Relaxed structures from a DFT study of NMe3 adsorbed on hydroxylated α-Al2O3(0001), with 15.3 bridging OH per nm²

They can include metastable forms and reference structures, such as a clean host or a free molecule. Learned potentials proposed many of the starting structures, and made any amorphous part.

The free adsorbate (C3H9N), relaxed in r2SCAN+rVV10:
13
C3H9N
C -0.504 1.282 0.026
N -0.21 -0.074 0.443
C -0.772 -1.032 -0.489
C 1.219 -0.271 0.583
H -1.584 1.424 -0.038
H -0.108 1.988 0.757
H -0.066 1.526 -0.96
H -0.574 -2.046 -0.14
H -0.35 -0.929 -1.506
H -1.852 -0.895 -0.554
H 1.619 0.432 1.315
H 1.761 -0.121 -0.37
H 1.421 -1.284 0.933

A slab (Al49C3H30NO84), relaxed in r2SCAN+rVV10 with the first 35 atoms held:
167
Lattice="12.5758 0 0 -6.2879 10.891 0 0 0 28" pbc="T T F"
Al 0.001 0 5
Al 8.085 1.556 5
Al 3.594 3.112 5
Al -0.897 4.668 5
Al 7.187 6.224 5
Al 2.696 7.78 5
Al -1.796 9.335 5
O 11.002 0.59 5.137
O 1.299 1.069 5.137
O 3.871 1.453 5.137
O 6.511 2.146 5.137
O 9.383 2.625 5.137
O -0.621 3.009 5.137
O 2.019 3.702 5.137
O 4.892 4.181 5.137
O 7.464 4.565 5.137
O -2.472 5.258 5.137
O 0.401 5.737 5.137
O 2.972 6.121 5.137
O 5.612 6.814 5.137
O -4.091 7.293 5.137
O -1.519 7.677 5.137
O 1.121 8.369 5.137
O 3.994 8.848 5.137
O 6.565 9.233 5.137
O -3.37 9.925 5.137
O -0.498 10.404 5.137
O 2.074 10.789 5.137
Al 5.391 1.038 6.002
Al 0.899 2.594 6.002
Al 8.984 4.149 6.002
Al 4.492 5.705 6.002
Al 0.001 7.261 6.002
Al -4.49 8.817 6.002
Al 3.594 10.373 6.002
Al 2.696 0.519 6.281
Al 10.78 2.075 6.281
Al 6.289 3.631 6.281
Al 1.797 5.187 6.281
Al -2.694 6.742 6.28
Al 5.39 8.298 6.281
Al 0.899 9.854 6.281
O 4.276 0.065 7.281
O 6.789 0.559 7.279
O 9.598 0.933 7.279
O -0.216 1.62 7.28
O 2.298 2.114 7.278
O 5.107 2.489 7.279
O 7.868 3.177 7.281
O 10.381 3.672 7.277
O 0.615 4.044 7.277
O 3.377 4.733 7.28
O 5.891 5.227 7.278
O 8.699 5.601 7.279
O -1.116 6.29 7.279
O 1.399 6.783 7.277
O 4.208 7.157 7.28
O 6.97 7.845 7.281
O -3.092 8.339 7.279
O -0.283 8.713 7.279
O 2.479 9.4 7.281
O 4.992 9.894 7.279
O -4.774 10.268 7.28
Al 8.086 1.555 8.15
Al 3.594 3.11 8.152
Al -0.897 4.667 8.151
Al 7.187 6.222 8.15
Al 2.696 7.777 8.153
Al -1.795 9.334 8.15
Al -6.286 10.89 8.151
Al 5.388 1.038 8.611
Al 0.896 2.595 8.611
Al 8.981 4.151 8.611
Al 4.487 5.706 8.613
Al -0.002 7.261 8.61
Al -4.494 8.818 8.611
Al 3.591 10.372 8.612
O 8.361 0.12 9.465
O 11.186 0.478 9.47
O 1.113 0.966 9.467
O 3.871 1.676 9.464
O 6.694 2.033 9.469
O 9.195 2.52 9.464
O -0.626 3.229 9.456
O 2.205 3.586 9.467
O 4.707 4.076 9.466
O 7.463 4.789 9.464
O -2.29 5.145 9.47
O 0.209 5.632 9.456
O 2.968 6.343 9.464
O 5.796 6.702 9.469
O 8.299 7.189 9.467
O -1.52 7.9 9.465
O 1.304 8.258 9.468
O 3.807 8.744 9.469
O 6.564 9.457 9.465
O -3.187 9.813 9.469
O -0.684 10.3 9.467
Al 2.697 0.52 10.383
Al 10.779 2.075 10.381
Al 6.29 3.63 10.385
Al 1.787 5.178 10.393
Al -2.692 6.738 10.386
Al 5.391 8.299 10.386
Al 0.901 9.85 10.386
Al 12.555 0.025 10.724
Al 8.062 1.575 10.721
Al 3.571 3.136 10.723
Al -0.911 4.683 10.723
Al 7.164 6.245 10.721
Al 2.671 7.792 10.726
Al -1.819 9.355 10.721
O 6.941 0.441 11.614
H 4.828 0.598 11.645
O 9.604 1.099 11.568
O -0.42 1.549 11.631
O 2.458 1.996 11.621
H 0.323 2.178 11.645
O 5.114 2.656 11.569
O 7.663 3.097 11.629
O -2.048 3.553 11.604
H 8.419 3.709 11.649
O 0.622 4.22 11.563
O 3.176 4.659 11.626
O 6.044 5.11 11.614
H 3.924 5.279 11.637
O 8.704 5.769 11.573
O -1.32 6.208 11.634
O 1.534 6.668 11.594
H -0.558 6.813 11.644
O 4.216 7.322 11.57
O 6.765 7.766 11.63
O -2.941 8.221 11.613
H 7.517 8.382 11.649
O -0.279 8.882 11.575
O 2.273 9.317 11.632
O 5.145 9.781 11.614
O -4.767 10.437 11.57
O -2.216 10.877 11.63
H 3.027 9.93 11.65
H 7.354 0.152 12.431
H 2.896 1.685 12.417
H -1.636 3.261 12.42
H 6.457 4.817 12.43
H 1.858 6.342 12.436
H -2.527 7.931 12.43
H 5.552 9.488 12.433
H 9.769 1.372 12.47
H 5.282 2.927 12.471
H 0.768 4.514 12.486
H 8.855 6.061 12.472
H 4.38 7.586 12.474
H -0.121 9.178 12.471
H -4.602 10.711 12.471
H -0.333 3.128 14.213
H -1.231 4.664 14.173
N 0.842 4.852 14.3
H -0.042 6.742 14.307
H 2.035 3.146 14.365
H 2.914 4.668 14.488
C -0.385 4.14 14.623
H 1.712 6.744 14.558
C 2.01 4.145 14.802
C 0.783 6.219 14.794
H -0.549 4.067 15.711
H 2.002 4.057 15.902
H 0.639 6.258 15.887

A slab (Al49C3H30NO84), relaxed in r2SCAN+rVV10 with the first 35 atoms held:
167
Lattice="12.5758 0 0 -6.2879 10.891 0 0 0 28" pbc="T T F"
Al 0.001 0 5
Al 8.085 1.556 5
Al 3.594 3.112 5
Al -0.897 4.668 5
Al 7.187 6.224 5
Al 2.696 7.78 5
Al -1.796 9.335 5
O 11.002 0.59 5.137
O 1.299 1.069 5.137
O 3.871 1.453 5.137
O 6.511 2.146 5.137
O 9.383 2.625 5.137
O -0.621 3.009 5.137
O 2.019 3.702 5.137
O 4.892 4.181 5.137
O 7.464 4.565 5.137
O -2.472 5.258 5.137
O 0.401 5.737 5.137
O 2.972 6.121 5.137
O 5.612 6.814 5.137
O -4.091 7.293 5.137
O -1.519 7.677 5.137
O 1.121 8.369 5.137
O 3.994 8.848 5.137
O 6.565 9.233 5.137
O -3.37 9.925 5.137
O -0.498 10.404 5.137
O 2.074 10.789 5.137
Al 5.391 1.038 6.002
Al 0.899 2.594 6.002
Al 8.984 4.149 6.002
Al 4.492 5.705 6.002
Al 0.001 7.261 6.002
Al -4.49 8.817 6.002
Al 3.594 10.373 6.002
Al 2.696 0.519 6.281
Al 10.78 2.075 6.281
Al 6.289 3.631 6.281
Al 1.797 5.187 6.281
Al -2.694 6.742 6.28
Al 5.39 8.298 6.281
Al 0.899 9.854 6.281
O 4.275 0.066 7.281
O 6.789 0.559 7.279
O 9.598 0.933 7.28
O -0.216 1.62 7.28
O 2.298 2.114 7.278
O 5.107 2.489 7.279
O 7.868 3.177 7.281
O 10.381 3.671 7.278
O 0.615 4.044 7.277
O 3.377 4.733 7.28
O 5.891 5.227 7.278
O 8.699 5.601 7.279
O -1.116 6.29 7.278
O 1.399 6.784 7.277
O 4.208 7.157 7.28
O 6.97 7.845 7.281
O -3.092 8.339 7.279
O -0.283 8.713 7.279
O 2.479 9.4 7.281
O 4.992 9.894 7.279
O -4.774 10.268 7.28
Al 8.086 1.555 8.15
Al 3.594 3.11 8.152
Al -0.897 4.668 8.151
Al 7.187 6.222 8.15
Al 2.696 7.777 8.153
Al -1.795 9.334 8.15
Al -6.286 10.89 8.151
Al 5.388 1.038 8.611
Al 0.896 2.595 8.611
Al 8.981 4.151 8.611
Al 4.487 5.706 8.613
Al -0.002 7.262 8.61
Al -4.494 8.818 8.611
Al 3.591 10.372 8.612
O 8.361 0.12 9.465
O 11.186 0.478 9.47
O 1.113 0.966 9.467
O 3.87 1.677 9.464
O 6.694 2.033 9.469
O 9.195 2.52 9.465
O -0.625 3.229 9.458
O 2.204 3.587 9.467
O 4.707 4.076 9.465
O 7.463 4.789 9.464
O -2.29 5.144 9.47
O 0.209 5.632 9.455
O 2.968 6.343 9.463
O 5.796 6.702 9.469
O 8.299 7.189 9.467
O -1.52 7.9 9.465
O 1.304 8.258 9.468
O 3.807 8.744 9.469
O 6.564 9.457 9.465
O -3.187 9.814 9.469
O -0.684 10.3 9.467
Al 2.697 0.52 10.384
Al 10.78 2.075 10.382
Al 6.289 3.63 10.385
Al 1.787 5.179 10.392
Al -2.692 6.738 10.386
Al 5.391 8.299 10.387
Al 0.901 9.851 10.386
Al 12.555 0.025 10.724
Al 8.063 1.576 10.721
Al 3.57 3.137 10.723
Al -0.911 4.683 10.723
Al 7.164 6.245 10.721
Al 2.672 7.792 10.726
Al -1.819 9.355 10.721
O 6.942 0.442 11.614
H 4.826 0.599 11.647
O 9.604 1.099 11.569
O -0.419 1.549 11.631
O 2.456 1.997 11.62
H 0.326 2.175 11.647
O 5.113 2.656 11.569
O 7.664 3.097 11.629
O -2.044 3.552 11.609
H 8.418 3.71 11.65
O 0.621 4.226 11.569
O 3.175 4.66 11.623
O 6.044 5.11 11.614
H 3.923 5.28 11.637
O 8.705 5.768 11.572
O -1.32 6.209 11.632
O 1.533 6.67 11.59
H -0.558 6.815 11.642
O 4.216 7.322 11.57
O 6.765 7.766 11.63
O -2.942 8.222 11.612
H 7.518 8.381 11.649
O -0.279 8.882 11.575
O 2.273 9.318 11.632
O 5.145 9.781 11.614
O -4.767 10.437 11.57
O -2.217 10.877 11.63
H 3.027 9.931 11.65
H 7.353 0.153 12.432
H 2.887 1.689 12.421
H -1.622 3.254 12.418
H 6.456 4.817 12.43
H 1.844 6.342 12.437
H -2.53 7.933 12.43
H 5.551 9.489 12.434
H 9.768 1.376 12.47
H 5.28 2.93 12.471
H 0.761 4.557 12.479
H 8.858 6.055 12.472
H 4.38 7.585 12.474
H -0.121 9.177 12.471
H -4.602 10.71 12.471
H -0.139 3.156 14.229
H -1.194 4.588 14.194
N 0.848 4.999 14.293
H -0.252 6.769 14.253
H 2.237 3.449 14.396
H 2.927 5.065 14.511
H 1.487 6.987 14.495
C -0.291 4.159 14.635
C 2.085 4.443 14.819
C 0.629 6.362 14.751
H -0.434 4.078 15.725
H 0.484 6.412 15.844
H 2.072 4.37 15.92

A slab (Al49C3H30NO84), relaxed in r2SCAN+rVV10 with the first 35 atoms held:
167
Lattice="12.5758 0 0 -6.2879 10.891 0 0 0 28" pbc="T T F"
Al 0.001 0 5
Al 8.085 1.556 5
Al 3.594 3.112 5
Al -0.897 4.668 5
Al 7.187 6.224 5
Al 2.696 7.78 5
Al -1.796 9.335 5
O 11.002 0.59 5.137
O 1.299 1.069 5.137
O 3.871 1.453 5.137
O 6.511 2.146 5.137
O 9.383 2.625 5.137
O -0.621 3.009 5.137
O 2.019 3.702 5.137
O 4.892 4.181 5.137
O 7.464 4.565 5.137
O -2.472 5.258 5.137
O 0.401 5.737 5.137
O 2.972 6.121 5.137
O 5.612 6.814 5.137
O -4.091 7.293 5.137
O -1.519 7.677 5.137
O 1.121 8.369 5.137
O 3.994 8.848 5.137
O 6.565 9.233 5.137
O -3.37 9.925 5.137
O -0.498 10.404 5.137
O 2.074 10.789 5.137
Al 5.391 1.038 6.002
Al 0.899 2.594 6.002
Al 8.984 4.149 6.002
Al 4.492 5.705 6.002
Al 0.001 7.261 6.002
Al -4.49 8.817 6.002
Al 3.594 10.373 6.002
Al 2.696 0.519 6.28
Al 10.78 2.075 6.281
Al 6.289 3.631 6.281
Al 1.797 5.187 6.281
Al -2.694 6.742 6.28
Al 5.39 8.298 6.281
Al 0.899 9.854 6.28
O 4.276 0.066 7.281
O 6.79 0.559 7.279
O 9.599 0.933 7.28
O -0.216 1.621 7.281
O 2.298 2.114 7.277
O 5.107 2.489 7.279
O 7.869 3.177 7.281
O 10.382 3.671 7.278
O 0.615 4.043 7.277
O 3.377 4.733 7.28
O 5.891 5.227 7.278
O 8.699 5.601 7.279
O -1.116 6.29 7.278
O 1.399 6.784 7.277
O 4.208 7.157 7.28
O 6.97 7.845 7.281
O -3.092 8.339 7.279
O -0.283 8.713 7.278
O 2.48 9.401 7.281
O 4.992 9.894 7.28
O -4.774 10.268 7.279
Al 3.594 3.11 8.15
Al -1.795 9.334 8.149
Al 8.087 1.555 8.15
Al -0.896 4.668 8.152
Al 7.187 6.222 8.151
Al 2.696 7.778 8.153
Al -6.286 10.89 8.151
Al 5.389 1.039 8.611
Al 0.895 2.595 8.611
Al 8.982 4.151 8.611
Al 4.487 5.707 8.612
Al -0.002 7.262 8.61
Al -4.494 8.818 8.611
Al 3.592 10.372 8.613
O 8.362 0.121 9.466
O 11.186 0.478 9.471
O 1.112 0.965 9.466
O 3.871 1.677 9.463
O 6.696 2.033 9.469
O 9.197 2.521 9.467
O -0.622 3.231 9.463
O 2.204 3.587 9.466
O 4.708 4.076 9.465
O 7.463 4.789 9.464
O -2.289 5.144 9.47
O 0.209 5.63 9.452
O 2.969 6.343 9.462
O 5.796 6.701 9.47
O 8.299 7.189 9.467
O -1.52 7.902 9.464
O 1.304 8.26 9.466
O 3.807 8.744 9.47
O 6.564 9.457 9.465
O -3.187 9.814 9.468
O -0.684 10.301 9.467
Al 2.697 0.519 10.382
Al 10.781 2.076 10.385
Al 6.29 3.63 10.384
Al 1.788 5.18 10.386
Al -2.692 6.739 10.384
Al 5.39 8.298 10.388
Al 0.901 9.851 10.386
Al 12.555 0.023 10.724
Al 8.064 1.576 10.721
Al 3.572 3.136 10.721
Al -0.911 4.688 10.726
Al 7.165 6.245 10.722
Al 2.671 7.791 10.728
Al -1.82 9.356 10.719
O 6.944 0.442 11.615
H 4.824 0.602 11.645
O 9.606 1.102 11.57
O -0.417 1.548 11.632
O 2.454 1.997 11.613
H 0.331 2.17 11.648
O 5.114 2.654 11.568
O 7.664 3.097 11.63
O -2.039 3.555 11.618
O 0.622 4.23 11.576
O 3.174 4.656 11.623
O 6.045 5.109 11.615
H 3.918 5.281 11.637
O 8.706 5.768 11.571
O -1.32 6.215 11.624
O 1.525 6.67 11.577
H -0.56 6.822 11.636
O 4.215 7.32 11.57
O 6.765 7.766 11.63
O -2.943 8.223 11.611
H 7.518 8.38 11.649
O -0.281 8.886 11.577
O 2.273 9.316 11.634
O 5.144 9.78 11.614
O -4.767 10.436 11.568
O -2.217 10.878 11.629
H 8.418 3.711 11.651
H 3.029 9.927 11.652
H 7.36 0.152 12.431
H 2.876 1.686 12.418
H -1.609 3.252 12.422
H 6.462 4.814 12.429
H 1.781 6.345 12.443
H -2.531 7.931 12.428
H 5.548 9.487 12.435
H 9.767 1.379 12.471
H 5.287 2.923 12.469
H 0.811 4.578 12.466
H 8.868 6.046 12.472
H 4.375 7.578 12.477
H -0.132 9.195 12.47
H -4.6 10.703 12.471
H 0.626 3.072 14.223
H 2.367 3.357 14.158
H 3.245 5.557 14.24
N 1.214 5.084 14.273
H -0.871 4.981 14.393
H -0.199 6.606 14.484
H 2.16 6.947 14.458
C 1.436 3.688 14.62
C 2.331 5.901 14.727
C -0.05 5.573 14.8
H 1.497 3.539 15.711
H 2.464 5.848 15.821
H -0.087 5.527 15.902

A slab (Al49C3H30NO84), relaxed in r2SCAN+rVV10 with the first 35 atoms held:
167
Lattice="12.5758 0 0 -6.2879 10.891 0 0 0 28" pbc="T T F"
Al 0.001 0 5
Al 8.085 1.556 5
Al 3.594 3.112 5
Al -0.897 4.668 5
Al 7.187 6.224 5
Al 2.696 7.78 5
Al -1.796 9.335 5
O 11.002 0.59 5.137
O 1.299 1.069 5.137
O 3.871 1.453 5.137
O 6.511 2.146 5.137
O 9.383 2.625 5.137
O -0.621 3.009 5.137
O 2.019 3.702 5.137
O 4.892 4.181 5.137
O 7.464 4.565 5.137
O -2.472 5.258 5.137
O 0.401 5.737 5.137
O 2.972 6.121 5.137
O 5.612 6.814 5.137
O -4.091 7.293 5.137
O -1.519 7.677 5.137
O 1.121 8.369 5.137
O 3.994 8.848 5.137
O 6.565 9.233 5.137
O -3.37 9.925 5.137
O -0.498 10.404 5.137
O 2.074 10.789 5.137
Al 5.391 1.038 6.002
Al 0.899 2.594 6.002
Al 8.984 4.149 6.002
Al 4.492 5.705 6.002
Al 0.001 7.261 6.002
Al -4.49 8.817 6.002
Al 3.594 10.373 6.002
Al 2.696 0.519 6.281
Al 10.78 2.075 6.28
Al 6.288 3.631 6.281
Al 1.798 5.187 6.281
Al -2.694 6.743 6.281
Al 5.391 8.299 6.281
Al 0.899 9.854 6.28
O 4.276 0.065 7.28
O 6.789 0.559 7.278
O 9.598 0.933 7.279
O -0.218 1.622 7.278
O 2.298 2.116 7.277
O 5.107 2.489 7.279
O 7.868 3.177 7.282
O 10.382 3.671 7.279
O 0.615 4.046 7.278
O 3.378 4.734 7.281
O 5.891 5.227 7.279
O 8.7 5.6 7.28
O -1.114 6.289 7.281
O 1.4 6.782 7.279
O 4.209 7.156 7.28
O 6.97 7.844 7.281
O -3.092 8.337 7.278
O -0.283 8.712 7.279
O 2.479 9.4 7.281
O 4.993 9.894 7.279
O -4.775 10.266 7.277
Al -0.896 4.667 8.15
Al -1.795 9.334 8.15
Al 0.003 0.001 8.151
Al 8.086 1.554 8.151
Al 3.595 3.111 8.155
Al 7.188 6.222 8.152
Al 2.698 7.778 8.151
Al 5.386 1.039 8.611
Al 0.897 2.594 8.61
Al 8.98 4.15 8.611
Al 4.49 5.704 8.613
Al -0.001 7.262 8.611
Al -4.494 8.818 8.611
Al 3.592 10.374 8.611
O 8.361 0.121 9.464
O 11.184 0.476 9.47
O 1.106 0.959 9.451
O 3.868 1.676 9.46
O 6.694 2.033 9.47
O 9.197 2.521 9.467
O -0.621 3.234 9.464
O 2.203 3.594 9.465
O 4.704 4.076 9.47
O 7.462 4.788 9.466
O -2.289 5.146 9.468
O 0.214 5.634 9.467
O 2.972 6.344 9.466
O 5.796 6.701 9.472
O 8.298 7.188 9.467
O -1.519 7.9 9.463
O 1.306 8.256 9.469
O 3.808 8.744 9.467
O 6.565 9.454 9.467
O -3.187 9.81 9.466
O -0.681 10.299 9.463
Al 2.69 0.516 10.382
Al 10.782 2.072 10.385
Al 6.287 3.629 10.387
Al 1.8 5.182 10.386
Al -2.694 6.743 10.384
Al 5.392 8.299 10.387
Al 0.901 9.853 10.383
Al 12.561 0.02 10.724
Al 8.063 1.577 10.722
Al 3.566 3.119 10.732
Al -0.922 4.689 10.72
Al 7.164 6.245 10.724
Al 2.675 7.799 10.722
Al -1.817 9.359 10.72
O 6.944 0.441 11.616
H 4.812 0.619 11.635
O 9.605 1.1 11.57
O -0.42 1.547 11.626
O 2.418 1.997 11.566
H 0.341 2.154 11.63
O 5.115 2.651 11.567
O 7.663 3.098 11.631
O -2.043 3.555 11.612
H 8.416 3.712 11.649
O 0.617 4.22 11.578
O 3.17 4.646 11.637
O 6.042 5.111 11.615
O 8.707 5.768 11.569
O -1.32 6.211 11.63
O 1.555 6.664 11.616
H -0.567 6.826 11.646
O 4.216 7.324 11.571
O 6.767 7.768 11.633
O -2.937 8.223 11.613
O -0.275 8.877 11.567
O 2.274 9.32 11.63
O 5.147 9.778 11.617
O -4.769 10.45 11.583
O -2.215 10.879 11.616
H 3.928 5.256 11.653
H 7.518 8.386 11.656
H 3.028 9.934 11.65
H 7.362 0.145 12.428
H -1.629 3.261 12.427
H 6.448 4.818 12.434
H 1.974 6.375 12.43
H -2.525 7.92 12.425
H 5.571 9.482 12.426
H 9.766 1.377 12.472
H 2.6 1.667 12.455
H 5.269 2.913 12.474
H 0.763 4.536 12.47
H 8.875 6.032 12.473
H 4.379 7.6 12.472
H -0.099 9.143 12.468
H -4.572 10.82 12.453
H -2.697 9.975 14.089
H 4.402 1.308 14.159
N 2.39 0.772 14.268
H 3.277 2.671 14.334
H -4.412 9.63 14.33
H 0.321 0.576 14.505
H 0.921 2.233 14.524
C -3.592 10.285 14.63
C 3.489 1.648 14.653
C 1.134 1.215 14.853
H 3.653 1.649 15.744
H -3.429 10.172 15.715
H 1.157 1.195 15.956

A slab (Al49C3H30NO84), relaxed in r2SCAN+rVV10 with the first 35 atoms held:
167
Lattice="12.5758 0 0 -6.2879 10.891 0 0 0 28" pbc="T T F"
Al 0.001 0 5
Al 8.085 1.556 5
Al 3.594 3.112 5
Al -0.897 4.668 5
Al 7.187 6.224 5
Al 2.696 7.78 5
Al -1.796 9.335 5
O 11.002 0.59 5.137
O 1.299 1.069 5.137
O 3.871 1.453 5.137
O 6.511 2.146 5.137
O 9.383 2.625 5.137
O -0.621 3.009 5.137
O 2.019 3.702 5.137
O 4.892 4.181 5.137
O 7.464 4.565 5.137
O -2.472 5.258 5.137
O 0.401 5.737 5.137
O 2.972 6.121 5.137
O 5.612 6.814 5.137
O -4.091 7.293 5.137
O -1.519 7.677 5.137
O 1.121 8.369 5.137
O 3.994 8.848 5.137
O 6.565 9.233 5.137
O -3.37 9.925 5.137
O -0.498 10.404 5.137
O 2.074 10.789 5.137
Al 5.391 1.038 6.002
Al 0.899 2.594 6.002
Al 8.984 4.149 6.002
Al 4.492 5.705 6.002
Al 0.001 7.261 6.002
Al -4.49 8.817 6.002
Al 3.594 10.373 6.002
Al 2.696 0.519 6.281
Al 10.78 2.075 6.281
Al 6.288 3.631 6.281
Al 1.798 5.187 6.281
Al -2.694 6.743 6.281
Al 5.391 8.299 6.281
Al 0.899 9.854 6.281
O 4.276 0.065 7.281
O 6.789 0.559 7.278
O 9.597 0.933 7.279
O -0.218 1.622 7.279
O 2.297 2.116 7.277
O 5.106 2.489 7.28
O 7.868 3.177 7.281
O 10.382 3.671 7.279
O 0.615 4.045 7.279
O 3.377 4.733 7.281
O 5.891 5.226 7.279
O 8.7 5.601 7.28
O -1.114 6.288 7.281
O 1.399 6.782 7.279
O 4.208 7.156 7.279
O 6.971 7.843 7.279
O -3.092 8.338 7.278
O -0.283 8.712 7.279
O 2.478 9.401 7.28
O 4.991 9.895 7.277
O -4.774 10.267 7.277
Al 0.001 0 8.151
Al 8.085 1.554 8.151
Al 3.594 3.109 8.153
Al -0.896 4.666 8.15
Al 7.188 6.222 8.151
Al 2.697 7.778 8.15
Al -1.795 9.334 8.151
Al 5.385 1.039 8.613
Al 0.896 2.593 8.611
Al 8.98 4.15 8.612
Al 4.489 5.704 8.612
Al -0.001 7.262 8.611
Al -4.494 8.819 8.611
Al 3.592 10.374 8.611
O 8.361 0.121 9.464
O 11.185 0.477 9.47
O 1.108 0.964 9.456
O 3.866 1.675 9.464
O 6.694 2.034 9.469
O 9.197 2.521 9.467
O -0.622 3.232 9.465
O 2.202 3.59 9.468
O 4.705 4.076 9.469
O 7.463 4.79 9.465
O -2.288 5.146 9.469
O 0.214 5.632 9.467
O 2.971 6.343 9.464
O 5.796 6.701 9.47
O 8.299 7.19 9.468
O -1.518 7.9 9.464
O 1.305 8.257 9.469
O 3.805 8.743 9.464
O 6.559 9.452 9.455
O -3.184 9.81 9.466
O -0.682 10.3 9.466
Al 2.685 0.51 10.394
Al 10.783 2.07 10.386
Al 6.289 3.631 10.387
Al 1.799 5.183 10.385
Al -2.692 6.743 10.383
Al 5.389 8.299 10.381
Al 0.901 9.853 10.385
Al 12.564 0.016 10.724
Al 8.063 1.578 10.721
Al 3.57 3.124 10.726
Al -0.92 4.687 10.72
Al 7.166 6.249 10.724
Al 2.673 7.799 10.721
Al -1.818 9.36 10.723
O 6.943 0.443 11.613
H 4.823 0.612 11.637
O 9.603 1.102 11.573
O -0.421 1.54 11.634
O 2.432 2.001 11.595
H 0.341 2.145 11.645
O 5.114 2.655 11.57
O 7.663 3.099 11.63
O -2.043 3.554 11.613
H 8.416 3.714 11.649
O 0.619 4.214 11.574
O 3.171 4.65 11.632
O 6.043 5.114 11.614
H 3.926 5.263 11.65
O 8.707 5.77 11.57
O -1.317 6.209 11.63
O 1.552 6.665 11.613
H -0.561 6.82 11.645
O 4.215 7.322 11.567
O 6.766 7.773 11.631
O -2.929 8.219 11.622
H 7.508 8.404 11.641
O -0.275 8.879 11.569
O 2.274 9.32 11.629
O 5.137 9.777 11.604
H 3.03 9.933 11.648
O -4.767 10.441 11.558
O -2.213 10.882 11.626
H 7.355 0.15 12.43
H 2.758 1.677 12.437
H -1.63 3.265 12.43
H 6.449 4.82 12.433
H 1.962 6.375 12.431
H -2.484 7.904 12.413
H 5.545 9.487 12.422
H 9.756 1.39 12.472
H 5.279 2.917 12.475
H 0.778 4.506 12.471
H 8.871 6.047 12.471
H 4.379 7.595 12.47
H -0.105 9.149 12.47
H -4.611 10.704 12.49
H 12.27 0.001 14.208
H 6.792 9.306 14.198
N 1.778 0.065 14.298
H -3.437 9.173 14.289
H 1.02 2.008 14.387
H -2.451 10.629 14.403
H 2.776 1.884 14.588
C -5.771 10.31 14.63
C -3.376 10.162 14.744
C 1.82 1.415 14.834
H 6.656 10.221 15.719
H -3.35 10.051 15.842
H 1.707 1.429 15.931
